Relaxed structures: I-4 Ni3P(101) on Fm-3m Cu(111)

1 cell of Ni3P(101) on 8 of Cu(111), with [11-1] along [2-31]; the film is strained by +2.6% and −1.1% in the plane and −0.5% along its normal. The learned potential PET-MAD placed the film on the substrate, for up to three pairs of terminations. DFT then relaxed up to 6 Å on each side of the interface, with the rest of the substrate held and the rest of the film rigid, and the same atoms of each slab alone.

The interface (48 Cu, 36 Ni and 12 P atoms), relaxed in r2SCAN+rVV10:
96
Lattice="-1.262 6.5574 0 -6.3098 -2.1858 0 0 0 35.84" pbc="T T F"
Cu -5.047 -1.462 6.718
Cu -6.309 0.724 6.718
Cu -3.785 0.724 6.718
Cu -1.261 0.724 6.718
Cu -5.047 2.909 6.718
Cu -2.523 2.909 6.718
Cu -3.785 5.095 6.718
Cu -1.261 5.095 6.718
Cu -6.31 -0.734 8.746
Cu -3.786 -0.734 8.746
Cu -5.048 1.452 8.746
Cu -2.524 1.452 8.746
Cu -6.31 3.638 8.746
Cu -3.786 3.638 8.746
Cu -1.262 3.638 8.746
Cu -2.524 5.823 8.746
Cu -6.305 -2.184 10.778
Cu -5.043 0.002 10.778
Cu -2.519 0.002 10.778
Cu -6.305 2.188 10.778
Cu -3.781 2.188 10.778
Cu -1.257 2.188 10.778
Cu -5.043 4.374 10.778
Cu -2.519 4.374 10.778
Cu -5.061 -1.45 12.803
Cu -6.309 0.749 12.837
Cu -3.786 0.742 12.818
Cu -1.278 0.727 12.816
Cu -5.024 2.933 12.822
Cu -3.785 5.09 12.822
Cu -1.254 5.096 12.827
Cu -2.509 2.926 12.865
Cu -6.355 -0.723 14.829
Cu -3.793 -0.732 14.813
Cu -6.281 3.644 14.835
Cu -2.524 5.792 14.842
Cu -5.028 1.521 14.864
Cu -2.539 1.476 14.899
Cu -3.732 3.648 14.976
Cu -1.254 3.657 14.974
Cu -5.084 0.063 16.741
Cu -2.478 -0.024 16.806
Cu -1.263 6.473 16.786
Cu -5.02 4.375 16.886
Cu -6.295 2.152 16.981
Cu -1.335 2.176 17.023
Cu -3.811 2.217 17.175
Cu -2.518 4.39 17.391
P -5.163 -1.326 18.514
Ni -3.728 0.304 18.745
Ni -1.129 0.395 18.899
Ni -6.253 0.569 19.003
Ni -6.831 3.13 19.15
Ni -2.499 2.613 19.339
Ni -4.555 4.196 19.302
P -2.559 4.846 19.849
Ni -4.579 1.749 20.474
Ni -5.052 -0.915 20.679
P -1.071 1.663 20.742
Ni -2.594 -0.029 20.779
P -5.729 3.465 21.108
Ni -0.983 3.825 21.092
Ni -1.577 6.193 21.626
Ni -3.636 4.081 21.657
P -4.154 0.418 22.222
Ni -2.617 2.006 22.295
Ni -6.338 -0.141 22.731
Ni -5.345 2.194 22.839
Ni -5.802 4.746 23.003
Ni -2.366 -0.587 23.239
Ni -1.645 4.293 23.423
P -0.336 -0.018 23.846
Ni -3.693 3.343 24.286
Ni -4.146 0.722 24.439
Ni -1.67 1.658 24.543
P -6.418 1.122 24.62
Ni -6.304 3.303 24.971
P -4.773 5.125 24.967
Ni -5.687 -0.9 25.528
Ni -2.674 5.707 25.545
P -3.223 2.022 26.046
Ni -1.707 3.611 26.163
Ni -5.376 1.524 26.536
Ni -4.386 3.831 26.658
Ni -3.561 -0.144 26.784
Ni -1.43 1.106 27.08
Ni -6.944 3.64 27.294
P -5.723 -0.548 27.742
Ni -2.803 5.061 28.01
Ni -3.104 2.496 28.237
Ni -0.704 3.428 28.335
P -5.37 2.795 28.584
Ni -5.289 4.955 28.741
P -2.546 0.227 28.904
Ni -4.636 0.787 29.014
Ni -0.402 0.429 29.184

The strained slab of I-4 Ni3P(101) alone (36 Ni and 12 P atoms), relaxed in r2SCAN+rVV10:
48
Lattice="-1.262 6.5574 0 -6.3098 -2.1858 0 0 0 24" pbc="T T F"
P -5.223 -1.324 6.582
Ni -3.816 0.284 6.94
Ni -1.031 0.381 7.189
Ni -6.337 0.493 7.341
Ni -6.725 3.167 7.488
Ni -4.597 4.41 7.604
Ni -2.594 2.545 7.816
P -2.492 4.81 7.964
Ni -4.692 1.744 8.659
Ni -5.077 -0.929 8.89
Ni -2.631 -0.013 8.958
P -1.058 1.627 9.007
P -5.674 3.526 9.358
Ni -0.98 3.819 9.356
Ni -3.553 4.108 9.859
Ni -1.588 6.179 9.866
P -4.175 0.417 10.426
Ni -2.633 1.989 10.545
Ni -6.336 -0.14 10.973
Ni -5.347 2.2 11.056
Ni -5.79 4.756 11.236
Ni -2.371 -0.573 11.45
Ni -1.647 4.299 11.665
P -0.336 -0.013 12.074
Ni -3.692 3.348 12.514
Ni -4.145 0.726 12.666
P -6.417 1.127 12.848
Ni -1.669 1.663 12.771
Ni -6.304 3.308 13.199
P -4.773 5.13 13.194
Ni -5.686 -0.895 13.756
Ni -2.673 5.712 13.773
P -3.222 2.027 14.274
Ni -1.707 3.616 14.391
Ni -5.376 1.529 14.764
Ni -4.386 3.836 14.885
Ni -3.561 -0.139 15.012
Ni -1.43 1.111 15.308
Ni -6.943 3.645 15.522
P -5.722 -0.543 15.97
Ni -2.802 5.065 16.238
Ni -3.103 2.501 16.465
Ni -0.703 3.432 16.563
P -5.369 2.799 16.812
Ni -5.288 4.959 16.969
P -2.546 0.231 17.131
Ni -4.636 0.791 17.241
Ni -0.402 0.434 17.412

The interface (48 Cu, 36 Ni and 12 P atoms), relaxed in r2SCAN+rVV10:
96
Lattice="-1.262 6.5574 0 -6.3098 -2.1858 0 0 0 35.84" pbc="T T F"
Cu -5.047 -1.462 6.566
Cu -6.309 0.724 6.566
Cu -3.785 0.724 6.566
Cu -1.261 0.724 6.566
Cu -5.047 2.909 6.566
Cu -2.523 2.909 6.566
Cu -3.785 5.095 6.566
Cu -1.261 5.095 6.566
Cu -6.31 -0.734 8.593
Cu -3.786 -0.734 8.593
Cu -5.048 1.452 8.593
Cu -2.524 1.452 8.593
Cu -6.31 3.638 8.593
Cu -3.786 3.638 8.593
Cu -1.262 3.638 8.593
Cu -2.524 5.823 8.593
Cu -6.305 -2.184 10.626
Cu -5.043 0.002 10.626
Cu -2.519 0.002 10.626
Cu -6.305 2.188 10.626
Cu -3.781 2.188 10.626
Cu -1.257 2.188 10.626
Cu -5.043 4.374 10.626
Cu -2.519 4.374 10.626
Cu -5.038 -1.467 12.664
Cu -6.315 0.732 12.679
Cu -3.788 0.744 12.65
Cu -1.259 0.718 12.667
Cu -5.042 2.928 12.68
Cu -2.505 2.922 12.669
Cu -3.759 5.112 12.661
Cu -1.256 5.103 12.722
Cu -3.75 -0.705 14.644
Cu -6.299 -0.776 14.678
Cu -5.061 1.472 14.698
Cu -2.513 1.465 14.69
Cu -3.734 3.677 14.685
Cu -6.303 3.626 14.787
Cu -1.246 3.649 14.804
Cu -2.496 5.843 14.826
Cu -5.056 -0.065 16.603
Cu -4.981 4.446 16.633
Cu -1.179 2.088 16.713
Cu -3.804 2.241 16.665
Cu -2.538 0.087 16.8
Cu -2.483 4.425 16.948
Cu -6.247 2.115 16.971
Cu -7.436 4.275 17.037
Ni -2.476 2.661 18.604
P -3.125 -1.01 18.733
Ni -4.458 0.898 18.66
Ni -4.976 3.419 18.727
P -6.656 0.326 18.951
Ni -1.328 0.264 18.978
Ni -0.926 4.663 19.297
Ni -5.244 -1.339 19.472
P -3.845 2.31 20.231
Ni -3.181 4.452 20.229
Ni -3.24 0.132 20.72
Ni -1.658 2.131 20.811
Ni -5.601 0.855 20.928
Ni -5.66 3.326 21.119
Ni -0.486 -0.158 21.266
P -4.883 -1.182 21.715
Ni -1.519 4.16 22.199
Ni -3.576 2.487 22.407
Ni -3.99 5.057 22.46
P -2.067 0.68 22.551
Ni -6.552 -0.345 22.913
P -5.761 1.935 22.899
Ni -4.193 0.314 23.369
Ni -6.277 4.033 23.469
P -2.883 3.931 23.971
Ni -2.274 6.05 24.083
Ni -2.275 1.773 24.517
Ni -0.74 3.804 24.608
Ni -4.606 2.51 24.782
Ni -4.593 5.007 24.985
Ni -5.811 -0.7 25.202
P -3.926 0.47 25.588
Ni -6.902 3.622 26.09
Ni -2.552 4.186 26.2
Ni -1.761 0.12 26.32
P -1.146 2.318 26.395
Ni -5.672 1.32 26.723
P -4.819 3.647 26.726
Ni -3.284 2.012 27.073
Ni -4.05 -0.844 27.335
Ni -6.35 -1.038 27.877
P -1.89 5.563 28.033
Ni -6.054 3.149 28.419
Ni -1.337 3.3 28.37
Ni -3.641 4.231 28.492
Ni -2.349 0.304 28.698
Ni -4.812 0.968 28.878
P -3.145 2.244 29.34

The strained slab of I-4 Ni3P(101) alone (36 Ni and 12 P atoms), relaxed in r2SCAN+rVV10:
48
Lattice="-1.262 6.5574 0 -6.3098 -2.1858 0 0 0 24" pbc="T T F"
Ni -2.46 2.664 6.586
Ni -4.521 0.881 6.729
P -3.137 -0.925 6.762
Ni -4.964 3.515 6.791
P -6.663 0.224 6.993
Ni -1.308 0.269 7.146
Ni -5.212 -1.334 7.632
Ni -7.091 2.313 7.599
P -3.825 2.344 8.185
Ni -3.132 4.507 8.231
Ni -3.227 0.165 8.776
Ni -1.636 2.152 8.844
Ni -5.569 0.859 9.04
Ni -5.572 3.358 9.206
Ni -1.694 6.381 9.369
P -4.844 -1.165 9.81
Ni -1.489 4.151 10.255
Ni -3.538 2.484 10.421
Ni -3.941 5.064 10.497
P -2.042 0.692 10.599
Ni -6.54 -0.34 10.983
P -5.726 1.952 10.964
Ni -4.165 0.325 11.427
Ni -6.254 4.034 11.54
P -2.86 3.931 12.023
Ni -2.251 6.051 12.136
Ni -2.253 1.774 12.57
Ni -7.027 1.618 12.661
Ni -4.583 2.51 12.835
Ni -4.57 5.007 13.038
Ni -5.789 -0.7 13.255
P -3.903 0.471 13.641
Ni -6.879 3.623 14.143
Ni -2.529 4.186 14.253
Ni -1.739 0.121 14.373
P -1.123 2.319 14.448
Ni -5.649 1.32 14.776
P -4.797 3.647 14.779
Ni -3.261 2.013 15.126
Ni -4.028 -0.843 15.388
Ni -6.327 -1.038 15.93
P -1.867 5.564 16.086
Ni -1.315 3.3 16.423
Ni -6.031 3.15 16.472
Ni -3.619 4.231 16.544
Ni -2.326 0.305 16.751
Ni -4.79 0.969 16.931
P -3.122 2.245 17.393

The interface (48 Cu, 36 Ni and 12 P atoms), relaxed in r2SCAN+rVV10:
96
Lattice="-1.262 6.5574 0 -6.3098 -2.1858 0 0 0 35.84" pbc="T T F"
Cu -5.047 -1.462 6.69
Cu -6.309 0.724 6.69
Cu -3.785 0.724 6.69
Cu -1.261 0.724 6.69
Cu -5.047 2.909 6.69
Cu -2.523 2.909 6.69
Cu -3.785 5.095 6.69
Cu -1.261 5.095 6.69
Cu -6.31 -0.734 8.717
Cu -3.786 -0.734 8.717
Cu -5.048 1.452 8.717
Cu -2.524 1.452 8.717
Cu -6.31 3.638 8.717
Cu -3.786 3.638 8.717
Cu -1.262 3.638 8.717
Cu -2.524 5.823 8.717
Cu -6.305 -2.184 10.75
Cu -5.043 0.002 10.75
Cu -2.519 0.002 10.75
Cu -6.305 2.188 10.75
Cu -3.781 2.188 10.75
Cu -1.257 2.188 10.75
Cu -5.043 4.374 10.75
Cu -2.519 4.374 10.75
Cu -5.06 -1.469 12.776
Cu -6.313 0.748 12.826
Cu -3.798 0.74 12.786
Cu -1.26 0.734 12.771
Cu -5.03 2.915 12.811
Cu -2.507 2.944 12.799
Cu -3.78 5.114 12.784
Cu -1.249 5.103 12.822
Cu -3.84 -0.753 14.772
Cu -6.311 -0.727 14.823
Cu -2.506 1.481 14.762
Cu -3.753 3.719 14.845
Cu -2.508 5.845 14.839
Cu -5.047 1.448 14.91
Cu -6.253 3.613 14.868
Cu -1.258 3.698 14.963
Cu -2.674 -0.042 16.683
Cu -3.679 2.314 16.74
Cu -1.207 2.172 16.848
Cu -7.482 4.326 16.819
Cu -5.056 -0.069 16.948
Cu -5.036 4.345 16.982
Cu -6.209 2.165 17.148
Cu -2.501 4.473 17.248
Ni -1.454 0.327 18.534
Ni -3.906 1.171 18.728
P -2.091 2.39 18.915
Ni -3.687 -1.084 19.146
Ni -6.18 -0.05 19.219
Ni -6.866 3.858 19.213
P -5.621 2.117 19.516
Ni -3.77 3.366 19.862
P -2.898 5.422 19.988
Ni -1.343 3.908 20.401
Ni -2.301 1.006 20.671
P -5.185 -1.232 20.86
Ni -4.651 0.868 21.128
Ni -5.764 3.216 21.484
Ni -4.317 5.262 21.628
Ni -1.772 6.103 21.801
Ni -0.571 2.038 21.983
Ni -3.043 2.943 22.218
P -1.126 4.085 22.634
Ni -2.846 0.681 23.09
Ni -4.899 -0.985 23.222
Ni -5.319 1.619 23.324
P -4.671 3.798 23.398
P -0.766 0.647 23.749
Ni -2.838 4.956 23.787
Ni -1.32 2.733 24.34
Ni -6.782 3.411 24.259
P -4.217 0.458 24.811
Ni -3.62 2.582 24.941
Ni -4.868 4.861 25.377
Ni -2.071 0.324 25.468
Ni -5.945 -0.957 25.613
Ni -5.954 1.54 25.824
Ni -2.107 4.614 26.067
P -6.497 3.588 26.51
Ni -1.902 2.342 26.876
Ni -3.922 0.735 26.981
Ni -4.396 3.214 27.21
P -3.749 5.456 27.261
P -6.115 0.106 27.586
Ni -0.618 0.078 27.643
Ni -4.56 -1.418 27.978
Ni -6.714 2.184 28.119
Ni -2.677 4.242 28.652
P -3.254 2.16 28.79
Ni -2.634 0.09 29.026
Ni -4.969 0.916 29.199
Ni -1.132 2.131 29.219

The strained slab of I-4 Ni3P(101) alone (36 Ni and 12 P atoms), relaxed in r2SCAN+rVV10:
48
Lattice="-1.262 6.5574 0 -6.3098 -2.1858 0 0 0 24" pbc="T T F"
Ni -1.547 0.385 6.546
Ni -3.973 1.251 6.873
P -2.119 2.359 7.086
Ni -3.796 -0.996 7.498
Ni -6.252 -0.014 7.563
Ni -7.056 3.97 7.63
P -5.676 2.229 7.672
P -2.928 5.467 8.04
Ni -3.789 3.384 8.095
Ni -1.375 3.942 8.564
Ni -2.291 0.998 8.81
P -5.193 -1.155 9.155
Ni -4.64 0.969 9.294
Ni -5.806 3.243 9.727
Ni -4.275 5.248 9.835
Ni -1.836 6.113 10.009
Ni -0.602 2.064 10.196
Ni -3.051 2.944 10.407
P -1.154 4.106 10.817
Ni -2.865 0.686 11.28
Ni -4.909 -0.986 11.427
Ni -5.337 1.612 11.518
P -4.677 3.794 11.601
P -0.786 0.652 11.95
Ni -2.853 4.96 11.985
Ni -1.335 2.737 12.538
Ni -6.797 3.415 12.457
P -4.232 0.462 13.009
Ni -3.635 2.586 13.139
Ni -4.883 4.865 13.576
Ni -2.086 0.328 13.667
Ni -5.96 -0.953 13.811
Ni -5.969 1.544 14.022
Ni -2.122 4.617 14.265
P -6.512 3.592 14.709
Ni -1.917 2.346 15.074
Ni -3.937 0.739 15.18
Ni -4.411 3.218 15.408
P -3.764 5.46 15.459
P -6.13 0.11 15.784
Ni -0.633 0.082 15.842
Ni -4.575 -1.414 16.176
Ni -6.729 2.188 16.317
Ni -2.693 4.246 16.85
P -3.269 2.164 16.988
Ni -2.649 0.094 17.224
Ni -4.984 0.92 17.398
Ni -1.147 2.135 17.418
